Relaxed surfaces of PbPa2O6 (Immm)

Miller indices refer to the conventional cell with roughly a = 3.9 Å, b = 11.8 Å, c = 5.6 Å. A slab's termination, or an adsorbate's site, needn't be the most stable one. Unless it was free, the lattice is the bulk crystal's, which may come from another functional.

A (010) slab (36 O, 12 Pa and 6 Pb atoms), relaxed in r2SCAN:
54
Lattice="3.9012 0 0 0 11.2351 0 0 0 32.5365" pbc="T T F"
Pb 0 5.587 7.841
O 1.951 3.842 8.007
O 1.951 7.332 7.97
O 0 1.543 9.681
Pa 1.951 2.855 9.725
Pa 1.951 8.328 9.685
O 0 9.619 9.655
O 0 6.97 9.82
O 0 4.197 9.853
O 1.951 9.936 11.309
O 1.951 1.275 11.356
Pa 0 11.212 11.401
O 1.951 4.302 11.488
O 1.951 6.892 11.452
Pa 0 5.599 11.636
O 0 10.018 13.305
O 0 1.204 13.374
Pb 1.951 8.443 13.427
Pb 1.951 2.769 13.49
O 0 4.38 13.523
O 0 6.825 13.478
Pa 0 0.004 15.231
Pa 0 5.606 15.352
O 1.951 9.951 15.382
O 1.951 1.268 15.465
O 1.951 4.311 15.541
O 1.951 6.9 15.466
O 0 9.733 16.995
O 0 1.541 17.071
O 0 7.144 17.07
O 0 4.093 17.155
Pa 1.951 8.438 17.185
Pa 1.951 2.805 17.305
Pb 0 0.04 19.046
O 1.951 9.664 19.013
Pb 0 5.601 19.11
O 1.951 7.218 19.059
O 1.951 1.605 19.163
O 1.951 4.026 19.232
Pa 1.951 8.445 20.9
O 0 9.742 21.049
Pa 1.951 2.832 21.135
O 0 7.152 21.084
O 0 1.534 21.18
O 0 4.108 21.227
O 1.951 7.074 22.717
O 1.951 9.847 22.684
Pa 0 11.189 22.812
O 1.951 1.266 22.855
O 1.951 4.425 22.882
Pa 0 5.716 22.851
O 0 10.202 24.53
O 0 6.712 24.567
Pb 1.951 8.457 24.696

A (031) slab (24 O, 8 Pa and 4 Pb atoms), relaxed in r2SCAN with the first 18 atoms held:
36
Lattice="3.9012 0 0 1.9506 10.1613 0 0 0 26.6985" pbc="T T F"
O 1.951 1.554 10.943
O 1.951 7.996 10.889
O 3.901 4.783 11.178
Pa 3.901 2.533 11.793
Pa 1.951 5.939 11.766
Pb 3.901 9.317 11.78
O 1.951 3.689 12.381
O 3.901 6.918 12.616
O 3.901 0.476 12.67
O 3.901 2.493 14.029
O 1.951 6.213 14.082
O 3.901 9.441 14.317
Pa 3.901 0.436 14.905
Pb 1.951 3.814 14.919
Pa 3.901 7.192 14.933
O 1.951 8.348 15.521
O 1.951 1.415 15.756
O 3.901 5.135 15.809
O 1.951 2.965 7.682
O 3.901 0.085 7.936
O 3.901 7.365 7.882
Pb 3.901 4.673 8.513
Pa 1.951 1.294 8.689
Pa 1.951 8.136 8.693
O 3.901 9.345 9.389
O 3.901 2.342 9.532
O 1.951 5.936 9.476
O 3.901 0.627 17.167
O 3.901 7.195 17.223
O 1.951 3.785 17.31
Pa 1.951 1.676 18.01
Pa 3.901 4.995 18.006
Pb 1.951 8.458 18.185
O 3.901 2.884 18.763
O 1.951 5.766 18.816
O 1.951 0.004 19.016

A (011) slab (36 O, 12 Pa and 6 Pb atoms), relaxed in r2SCAN with the first 24 atoms held:
54
Lattice="6.629 0 0 -2.2959 7.457 0 0 0 30.606" pbc="T T F"
O 5.474 3.726 12.324
O 4.326 7.455 12.324
Pb 2.38 0.733 12.785
Pb 1.232 4.461 12.785
O 4.768 1.468 13.247
O 3.62 5.197 13.247
O 2.481 2.805 14.213
O 1.333 6.533 14.213
Pa 4.604 3.458 14.471
Pa 3.456 7.187 14.471
O 1.282 0.395 15.051
O 0.134 4.123 15.051
O 5.859 1.804 15.555
O 4.711 5.532 15.555
Pa 1.389 2.469 16.135
Pa 0.241 6.197 16.135
O 3.512 3.122 16.393
O 2.364 6.851 16.393
O 2.373 0.731 17.359
O 1.225 4.459 17.359
Pb 4.76 1.466 17.821
Pb 3.612 5.194 17.821
O 0.519 2.201 18.282
O -0.629 5.929 18.282
Pb 0.407 0.124 7.84
O 2.602 0.799 8.314
O 1.602 4.548 8.448
O 0.221 1.978 9.13
O -0.988 5.934 9.117
Pa 2.272 2.777 9.504
Pa 1.12 6.428 9.502
O 3.271 7.122 9.804
O 4.39 3.392 9.972
O 3.566 1.057 10.657
O 2.426 4.87 10.749
Pa 5.64 1.758 11.064
Pa 4.508 5.45 11.084
O 1.137 2.439 11.341
O -0.001 6.079 11.351
O 4.855 3.488 19.265
O 3.697 7.305 19.255
Pa 1.485 0.477 19.522
Pa 0.352 4.169 19.542
O 3.567 1.057 19.857
O 2.427 4.87 19.949
O 1.602 2.535 20.634
O 0.426 6.262 20.802
Pa 3.72 3.15 21.102
Pa 2.576 6.956 21.104
O -0.857 3.949 21.476
O -1.944 7.45 21.489
O 4.39 1.379 22.158
O 3.391 5.128 22.292
Pb -1.043 5.803 22.766
